Relaxed structures from a DFT study of HfCl4 adsorbed on bare amorphous InGaZnO4

They can include metastable forms and reference structures, such as a clean host or a free molecule. Learned potentials proposed many of the starting structures, and made any amorphous part.

A slab (Cl4Ga12H6HfIn12O51Zn12), relaxed in r2SCAN+rVV10 with the first 49 atoms held:
98
Lattice="10.829 0 0 0.3179 10.7511 0 0 0 32" pbc="T T F"
H 6.159 1.301 5.038
H 9.985 6.903 5
O 6.706 1.677 5.732
H 1.831 8.44 5.737
O 10.09 6.826 5.95
H 6.772 5.285 6.134
O 8.868 9.608 6.05
O 2.513 8.651 6.381
H 3.297 10.146 6.561
Zn 3.717 7.121 6.902
Zn 6.086 3.032 7.03
O 6.423 4.947 6.963
O 2.601 5.678 7.016
In 7.698 0.346 7.124
Zn 0.766 6.134 7.088
Ga 9.493 8.29 7.071
O 3.888 10.652 7.162
O 5.386 7.717 7.442
O 4.489 2.702 8.114
O 0.259 7.92 8.051
O 1.716 3.176 8.243
Zn 1.709 9.127 8.236
Ga 4.83 9.322 8.173
O 7.258 2.042 8.269
In 2.622 1.39 8.402
H 9.552 5.044 8.396
O 10.501 5.272 8.447
O 8.415 7.617 8.45
O 6.345 10.305 8.376
In 3.377 4.463 8.578
In 6.727 6.307 8.645
O 9.246 10.389 8.787
O 0.994 0.127 8.881
O 3.435 8.629 9.243
In 5.629 1.426 9.6
O 8.09 4.944 9.619
O 4.987 5.459 9.582
Ga 10.218 0.599 9.681
O 9.913 2.411 9.734
Zn 8.079 2.971 9.749
In 10.23 7.105 9.838
In 7.68 9.351 9.783
In 0.573 3.853 9.89
O 3.678 0.929 10.12
O 2.184 5.177 10.183
Zn 4.381 7.154 10.381
O 6.287 7.765 10.385
O 6.467 2.804 10.964
Zn 2.419 8.977 10.968
O 6.559 0.07 10.993
O 0.614 8.384 11.03
O 8.847 8.283 11.145
O 10.416 5.48 11.2
O 1.489 2.442 11.313
Zn 5.737 4.576 11.263
O 9.961 0.267 11.53
Ga 8.699 4.927 11.469
Ga 2.916 1.281 11.807
O 3.264 7.34 11.931
Ga 7.163 7.526 12.106
Ga 10.199 9.222 12.121
In 2.442 5.419 12.202
O 7.181 5.674 12.166
O 2.922 10.25 12.285
O 9 3.327 12.42
In 10.642 2.022 12.55
In 6.405 1.21 12.644
O 4.311 4.601 12.566
O 4.348 1.727 12.914
O 5.846 8.411 13.227
Zn 3.948 8.549 13.337
O 8.449 7.927 13.511
O 1.434 1.551 13.784
Ga 4.741 3.347 13.836
O 1.342 4.676 13.799
O 6.561 2.925 13.882
O 10.749 9.635 13.87
Zn 1.92 10.449 14.01
O 7.547 10.688 14.142
Ga 8.271 3.4 14.215
Ga 7.091 8.95 14.492
O 8.974 5.099 14.554
Zn 9.065 0.059 14.689
O 9.521 2.011 14.673
O 2.609 8.807 14.697
Ga 10.812 5.134 14.918
Zn 0.916 8.155 14.905
Ga 8.687 6.906 15.056
In 2.052 2.949 15.173
O 3.918 3.522 15.404
O 10.554 6.877 15.462
O 7.469 7.902 15.939
O 0.315 3.779 16.139
Cl 1.469 1.05 16.819
Hf 10.016 2.271 16.827
Cl 7.817 3.323 16.758
Cl 9.517 10.619 16.979
Cl 10.141 2.619 19.128

A slab (Cl4Ga12H6HfIn12O51Zn12), relaxed in r2SCAN+rVV10 with the first 49 atoms held:
98
Lattice="10.829 0 0 0.3179 10.7511 0 0 0 32" pbc="T T F"
H 6.159 1.301 5.038
H 9.985 6.903 5
O 6.706 1.677 5.732
H 1.831 8.44 5.737
O 10.09 6.826 5.95
H 6.772 5.285 6.134
O 8.868 9.608 6.05
O 2.513 8.651 6.381
H 3.297 10.146 6.561
Zn 3.717 7.121 6.902
Zn 6.086 3.032 7.03
O 6.423 4.947 6.963
O 2.601 5.678 7.016
In 7.698 0.346 7.124
Zn 0.766 6.134 7.088
Ga 9.493 8.29 7.071
O 3.888 10.652 7.162
O 5.386 7.717 7.442
O 4.489 2.702 8.114
O 0.259 7.92 8.051
O 1.716 3.176 8.243
Zn 1.709 9.127 8.236
Ga 4.83 9.322 8.173
O 7.258 2.042 8.269
In 2.622 1.39 8.402
H 9.552 5.044 8.396
O 10.501 5.272 8.447
O 8.415 7.617 8.45
O 6.345 10.305 8.376
In 3.377 4.463 8.578
In 6.727 6.307 8.645
O 9.246 10.389 8.787
O 0.994 0.127 8.881
O 3.435 8.629 9.243
In 5.629 1.426 9.6
O 8.09 4.944 9.619
O 4.987 5.459 9.582
Ga 10.218 0.599 9.681
O 9.913 2.411 9.734
Zn 8.079 2.971 9.749
In 10.23 7.105 9.838
In 7.68 9.351 9.783
In 0.573 3.853 9.89
O 3.678 0.929 10.12
O 2.184 5.177 10.183
Zn 4.381 7.154 10.381
O 6.287 7.765 10.385
O 6.467 2.804 10.964
Zn 2.419 8.977 10.968
O 6.558 0.07 10.994
O 0.614 8.385 11.03
O 8.847 8.283 11.145
O 10.415 5.48 11.2
O 1.489 2.445 11.317
Zn 5.736 4.576 11.263
O 9.962 0.268 11.53
Ga 8.699 4.927 11.47
Ga 2.916 1.282 11.805
O 3.263 7.34 11.931
Ga 7.161 7.526 12.107
Ga 10.198 9.223 12.12
In 2.441 5.419 12.202
O 7.179 5.674 12.165
O 2.918 10.253 12.284
O 8.998 3.328 12.421
In 6.404 1.211 12.644
In 10.64 2.023 12.551
O 4.31 4.6 12.566
O 4.346 1.726 12.914
O 5.843 8.413 13.228
Zn 3.946 8.548 13.337
O 8.446 7.928 13.51
O 1.426 1.552 13.792
Ga 4.738 3.346 13.837
O 1.342 4.68 13.801
O 6.558 2.926 13.883
O 10.746 9.636 13.869
Zn 1.917 10.451 14.007
O 7.546 10.69 14.142
Ga 8.268 3.403 14.217
Ga 7.09 8.953 14.491
O 8.972 5.103 14.552
Zn 9.065 0.062 14.691
O 9.516 2.015 14.675
O 2.607 8.809 14.696
Ga 10.81 5.138 14.917
Zn 0.915 8.156 14.903
Ga 8.684 6.909 15.057
In 2.047 2.95 15.178
O 3.915 3.52 15.405
O 10.552 6.88 15.462
O 7.468 7.907 15.94
O 0.31 3.785 16.141
Cl 1.463 1.06 16.832
Hf 10.009 2.28 16.83
Cl 7.811 3.332 16.757
Cl 9.509 10.628 16.981
Cl 10.124 2.628 19.131

A slab (Cl4Ga12H6HfIn12O51Zn12), relaxed in r2SCAN+rVV10 with the first 49 atoms held:
98
Lattice="10.829 0 0 0.3179 10.7511 0 0 0 32" pbc="T T F"
H 6.159 1.301 5.038
H 9.985 6.903 5
O 6.706 1.677 5.732
H 1.831 8.44 5.737
O 10.09 6.826 5.95
H 6.772 5.285 6.134
O 8.868 9.608 6.05
O 2.513 8.651 6.381
H 3.297 10.146 6.561
Zn 3.717 7.121 6.902
Zn 6.086 3.032 7.03
O 6.423 4.947 6.963
O 2.601 5.678 7.016
In 7.698 0.346 7.124
Zn 0.766 6.134 7.088
Ga 9.493 8.29 7.071
O 3.888 10.652 7.162
O 5.386 7.717 7.442
O 4.489 2.702 8.114
O 0.259 7.92 8.051
O 1.716 3.176 8.243
Zn 1.709 9.127 8.236
Ga 4.83 9.322 8.173
O 7.258 2.042 8.269
In 2.622 1.39 8.402
H 9.552 5.044 8.396
O 10.501 5.272 8.447
O 8.415 7.617 8.45
O 6.345 10.305 8.376
In 3.377 4.463 8.578
In 6.727 6.307 8.645
O 9.246 10.389 8.787
O 0.994 0.127 8.881
O 3.435 8.629 9.243
In 5.629 1.426 9.6
O 8.09 4.944 9.619
O 4.987 5.459 9.582
Ga 10.218 0.599 9.681
O 9.913 2.411 9.734
Zn 8.079 2.971 9.749
In 10.23 7.105 9.838
In 7.68 9.351 9.783
In 0.573 3.853 9.89
O 3.678 0.929 10.12
O 2.184 5.177 10.183
Zn 4.381 7.154 10.381
O 6.287 7.765 10.385
O 6.467 2.804 10.964
Zn 2.419 8.977 10.968
O 6.558 0.07 10.994
O 0.614 8.386 11.027
O 8.847 8.283 11.146
O 10.415 5.48 11.2
O 1.489 2.445 11.318
Zn 5.737 4.576 11.262
O 9.961 0.269 11.53
Ga 8.699 4.926 11.471
Ga 2.915 1.282 11.805
O 3.262 7.34 11.93
Ga 7.161 7.526 12.107
Ga 10.199 9.224 12.119
In 2.44 5.419 12.202
O 7.179 5.674 12.165
O 2.916 10.254 12.284
O 8.999 3.328 12.424
In 6.403 1.21 12.644
In 10.64 2.023 12.552
O 4.31 4.601 12.564
O 4.345 1.726 12.914
O 5.841 8.411 13.227
Zn 3.944 8.546 13.338
O 8.443 7.928 13.512
O 1.426 1.552 13.794
Ga 4.739 3.348 13.836
O 1.341 4.681 13.801
O 6.558 2.926 13.88
O 10.746 9.635 13.867
Zn 1.918 10.451 14.01
O 7.542 10.688 14.144
Ga 8.268 3.4 14.22
Ga 7.086 8.95 14.492
O 8.97 5.101 14.553
Zn 9.061 0.057 14.688
O 9.516 2.009 14.676
O 2.605 8.809 14.697
Ga 10.808 5.137 14.918
Zn 0.911 8.157 14.904
Ga 8.682 6.908 15.057
In 2.05 2.953 15.175
O 3.917 3.524 15.403
O 10.55 6.879 15.462
O 7.463 7.903 15.939
O 0.31 3.782 16.138
Cl 1.475 1.065 16.836
Hf 10.015 2.27 16.826
Cl 7.813 3.32 16.753
Cl 9.527 10.614 16.977
Cl 10.124 2.624 19.127
